Relaxed structures: Pmc21 AlGaN2(010) [wurtzite (10-10)] on Pnma LaYO3(110)

4 cells of AlGaN2(010) on 1 of LaYO3(110), with [10-1] along [001]; the film is strained by +0.8% and −5.0% in the plane and +1.5% along its normal. The learned potential PET-MAD placed the film on the substrate, for up to three pairs of terminations. DFT then relaxed up to 6 Å on each side of the interface, with the rest of the substrate held and the rest of the film rigid, and the same atoms of each slab alone.

The interface (32 Al, 32 Ga, 16 La, 64 N, 48 O and 16 Y atoms), relaxed in r2SCAN+rVV10:
208
Lattice="5.8676 0 0 0 10.437 0 0 0 56" pbc="T T F"
La 0.001 0.406 7.346
O 0.98 8.805 7.668
O 3.73 0.076 7.752
O 5.114 2.582 8.031
Y 3.115 2.029 8.723
Y 0.057 7.206 8.761
O 1.216 0.8 9.273
La 2.731 9.196 9.504
O 2.197 3.803 9.612
O 4.95 5.612 9.923
O 1.75 7.033 9.985
La 0.004 3.44 10.077
O 5.052 8.65 10.093
O 4.035 1.315 10.51
Y 2.986 5.399 10.975
Y 5.862 0.146 11.14
O 1.8 9.455 11.696
O 0.74 2.078 12.048
La 0.102 7.219 12.102
O 4.045 3.841 12.269
O 1.202 5.166 12.405
La 3.013 1.761 12.591
O 3.699 6.891 12.613
O 4.741 10.002 12.93
Y 0 3.62 13.546
Y 2.934 8.839 13.546
O 1.126 7.676 14.163
O 2.17 0.339 14.485
La 2.841 5.522 14.535
O 4.741 2.061 14.717
O 1.808 3.412 14.846
La 5.774 10.388 15.027
O 5.104 5.134 15.077
O 4.06 8.234 15.399
Y 2.934 1.853 16.016
Y 0 7.071 16.016
O 1.808 5.908 16.633
La 0.093 3.754 17.005
O 0.764 9.008 16.955
O 4.06 0.294 17.187
O 1.126 1.644 17.316
O 3.697 3.366 17.547
La 3.027 8.621 17.497
O 4.741 6.466 17.869
Y 0 0.085 18.486
Y 2.934 5.303 18.486
O 1.126 4.141 19.103
O 2.17 7.24 19.425
La 2.841 1.986 19.475
O 4.741 8.963 19.656
O 1.808 10.313 19.785
O 5.104 1.599 20.017
La 5.774 6.853 19.966
O 4.06 4.698 20.339
Y 0 3.536 20.956
Y 2.934 8.754 20.956
O 1.746 2.33 21.624
La 0.107 0.187 22.042
O 0.759 5.445 21.96
O 4.156 7.238 22.061
O 1.159 8.557 22.304
La 3.08 5.187 22.426
O 3.685 10.284 22.427
O 4.713 2.945 22.754
Y 2.984 1.747 23.314
Y 0.013 6.976 23.544
O 1.309 0.518 24.206
O 4.537 5.398 24.314
La 2.849 8.935 24.372
O 1.996 6.707 24.572
O 2.341 3.503 24.847
O 5.072 8.606 24.84
La 5.77 3.301 24.852
O 4.385 1.118 25.011
Y 2.991 5.312 25.901
Y 5.861 10.185 26.084
O 2.234 9.8 26.636
La 2.93 1.73 26.666
O 4.859 4.409 26.701
O 0.632 1.891 26.763
N 1.819 5.94 28.334
N 0.209 8.616 28.373
N 4.569 0.73 28.486
Ga 4.766 4.26 28.528
Ga 1.879 9.503 28.477
Ga 0.318 1.732 28.602
N 3.144 3.269 28.589
Ga 3.312 6.899 28.818
Al 0.489 6.993 29.199
N 1.76 0.757 29.443
Al 1.915 4.343 29.361
N 4.781 5.969 29.448
Al 4.871 9.573 29.359
Al 3.391 1.715 29.549
N 0.291 3.406 29.502
N 3.243 8.62 29.48
N 2.526 4.706 31.148
N 1.048 7.295 31.079
Al 1.181 0.427 31.215
Al 4.162 5.645 31.238
Al 2.645 8.274 31.246
N 5.439 9.901 31.156
N 4 2.077 31.252
Al 5.604 3.054 31.256
N 1.003 2.039 32.147
Ga 1.211 5.684 32.133
N 3.927 7.262 32.139
Ga 5.611 8.257 32.127
Ga 4.136 0.417 32.18
Ga 2.655 3.071 32.166
N 5.414 4.661 32.165
N 2.45 9.876 32.151
N 4.658 0.742 33.999
Ga 0.465 1.744 33.984
N 3.191 3.351 33.999
Ga 4.865 4.354 33.984
N 1.724 5.96 33.999
Ga 3.399 6.963 33.984
N 0.257 8.57 33.999
Ga 1.932 9.572 33.984
Al 3.396 1.742 34.924
Al 1.929 4.352 34.924
Al 0.462 6.961 34.924
Al 4.863 9.57 34.924
N 1.782 0.769 34.98
N 0.315 3.378 34.98
N 4.715 5.988 34.98
N 3.248 8.597 34.98
Al 1.196 0.439 36.733
N 3.982 2.075 36.676
Al 5.596 3.048 36.733
N 2.515 4.684 36.676
Al 4.129 5.658 36.733
N 1.048 7.293 36.676
Al 2.663 8.267 36.733
N 5.449 9.902 36.676
Ga 4.133 0.441 37.674
N 0.991 2.048 37.658
Ga 2.666 3.05 37.674
N 5.392 4.657 37.658
Ga 1.199 5.659 37.674
N 3.925 7.267 37.658
Ga 5.6 8.269 37.674
N 2.458 9.876 37.658
N 4.658 0.742 39.517
Ga 0.465 1.744 39.502
N 3.191 3.351 39.517
Ga 4.865 4.354 39.502
N 1.724 5.96 39.517
Ga 3.399 6.963 39.502
N 0.257 8.57 39.517
Ga 1.932 9.572 39.502
Al 3.396 1.742 40.442
Al 1.929 4.352 40.442
Al 0.462 6.961 40.442
Al 4.863 9.57 40.442
N 1.782 0.769 40.498
N 0.315 3.378 40.498
N 4.715 5.988 40.498
N 3.248 8.597 40.498
N 3.982 2.075 42.194
N 2.515 4.684 42.194
N 1.048 7.293 42.194
N 5.449 9.902 42.194
Al 1.196 0.439 42.251
Al 5.596 3.048 42.251
Al 4.129 5.658 42.251
Al 2.663 8.267 42.251
Ga 4.133 0.441 43.191
N 0.991 2.048 43.176
Ga 2.666 3.05 43.191
N 5.392 4.657 43.176
Ga 1.199 5.659 43.191
N 3.925 7.267 43.176
Ga 5.6 8.269 43.191
N 2.458 9.876 43.176
N 4.668 0.742 45.028
Ga 0.476 1.754 45.028
N 3.202 3.351 45.028
Ga 4.877 4.363 45.028
N 1.735 5.96 45.028
Ga 3.41 6.973 45.028
N 0.268 8.57 45.028
Ga 1.943 9.582 45.028
Al 3.387 1.735 45.911
Al 1.92 4.344 45.911
Al 0.453 6.953 45.911
Al 4.854 9.563 45.911
N 1.78 0.774 46.02
N 0.313 3.384 46.02
N 4.714 5.993 46.02
N 3.247 8.602 46.02
N 3.994 2.084 47.713
N 2.527 4.693 47.713
N 1.06 7.302 47.713
N 5.461 9.912 47.713
Al 1.203 0.445 47.847
Al 5.603 3.054 47.847
Al 4.136 5.664 47.847
Al 2.67 8.273 47.847
Ga 3.968 0.349 48.432
Ga 2.501 2.958 48.432
Ga 1.034 5.567 48.432
Ga 5.434 8.176 48.432
N 0.979 2.038 48.681
N 5.38 4.648 48.681
N 3.913 7.257 48.681
N 2.446 9.866 48.681

The strained slab of Pmc21 AlGaN2(010) [wurtzite (10-10)] alone (32 Al, 32 Ga and 64 N atoms), relaxed in r2SCAN+rVV10:
128
Lattice="5.8676 0 0 0 10.437 0 0 0 33.6" pbc="T T F"
N 4.668 0.745 6.704
N 3.201 3.354 6.704
N 1.734 5.964 6.704
N 0.268 8.573 6.704
Ga 0.324 1.664 6.941
Ga 4.725 4.273 6.941
Ga 3.258 6.882 6.941
Ga 1.791 9.491 6.941
Al 3.421 1.758 7.535
Al 1.954 4.367 7.535
Al 0.487 6.977 7.535
Al 4.888 9.586 7.535
N 1.812 0.786 7.673
N 0.345 3.395 7.673
N 4.745 6.004 7.673
N 3.279 8.614 7.673
N 3.99 2.085 9.371
N 2.523 4.694 9.371
N 1.056 7.303 9.371
N 5.457 9.913 9.371
Al 1.199 0.437 9.47
Al 5.6 3.047 9.47
Al 4.133 5.656 9.47
Al 2.666 8.265 9.47
Ga 4.15 0.454 10.358
N 1.009 2.052 10.362
Ga 2.683 3.063 10.358
N 5.41 4.662 10.362
Ga 1.216 5.672 10.358
N 3.943 7.271 10.362
Ga 5.617 8.281 10.358
N 2.476 9.88 10.362
N 4.667 0.749 12.213
Ga 0.474 1.751 12.198
N 3.2 3.358 12.213
Ga 4.874 4.36 12.198
N 1.733 5.967 12.213
Ga 3.407 6.969 12.198
N 0.266 8.576 12.213
Ga 1.941 9.579 12.198
Al 3.405 1.749 13.138
Al 1.938 4.359 13.138
Al 0.471 6.968 13.138
Al 4.871 9.577 13.138
N 1.79 0.776 13.194
N 0.324 3.385 13.194
N 4.724 5.994 13.194
N 3.257 8.604 13.194
Al 1.204 0.446 14.947
N 3.991 2.082 14.89
Al 5.605 3.055 14.947
N 2.524 4.691 14.89
Al 4.138 5.664 14.947
N 1.057 7.3 14.89
Al 2.671 8.274 14.947
N 5.458 9.909 14.89
Ga 4.142 0.448 15.887
N 1 2.055 15.872
Ga 2.675 3.057 15.887
N 5.401 4.664 15.872
Ga 1.208 5.666 15.887
N 3.934 7.274 15.872
Ga 5.609 8.275 15.887
N 2.467 9.883 15.872
N 4.667 0.749 17.73
Ga 0.474 1.751 17.715
N 3.2 3.358 17.73
Ga 4.874 4.36 17.715
N 1.733 5.967 17.73
Ga 3.407 6.969 17.715
N 0.266 8.576 17.73
Ga 1.941 9.579 17.715
N 1.79 0.776 18.712
Al 3.405 1.749 18.656
N 0.324 3.385 18.712
Al 1.938 4.359 18.656
N 4.724 5.994 18.712
Al 0.471 6.968 18.656
N 3.257 8.604 18.712
Al 4.871 9.577 18.656
N 3.991 2.082 20.408
N 2.524 4.691 20.408
N 1.057 7.3 20.408
N 5.458 9.909 20.408
Al 1.204 0.446 20.465
Al 5.605 3.055 20.465
Al 4.138 5.664 20.465
Al 2.671 8.274 20.465
Ga 4.142 0.448 21.405
N 1 2.055 21.39
Ga 2.675 3.057 21.405
N 5.401 4.664 21.39
Ga 1.208 5.666 21.405
N 3.934 7.274 21.39
Ga 5.609 8.275 21.405
N 2.467 9.883 21.39
N 4.677 0.749 23.242
Ga 0.485 1.761 23.242
N 3.21 3.358 23.242
Ga 4.886 4.37 23.242
N 1.744 5.967 23.242
Ga 3.419 6.979 23.242
N 0.277 8.576 23.242
Ga 1.952 9.588 23.242
Al 3.396 1.742 24.125
Al 1.929 4.351 24.125
Al 0.462 6.96 24.125
Al 4.863 9.569 24.125
N 1.789 0.781 24.234
N 0.322 3.39 24.234
N 4.723 6 24.234
N 3.256 8.609 24.234
N 4.003 2.091 25.927
N 2.536 4.7 25.927
N 1.069 7.309 25.927
N 5.47 9.918 25.927
Al 1.211 0.452 26.061
Al 5.612 3.061 26.061
Al 4.145 5.67 26.061
Al 2.678 8.28 26.061
Ga 3.976 0.355 26.646
Ga 2.51 2.965 26.646
Ga 1.043 5.574 26.646
Ga 5.443 8.183 26.646
N 0.988 2.045 26.895
N 5.388 4.654 26.895
N 3.921 7.264 26.895
N 2.455 9.873 26.895
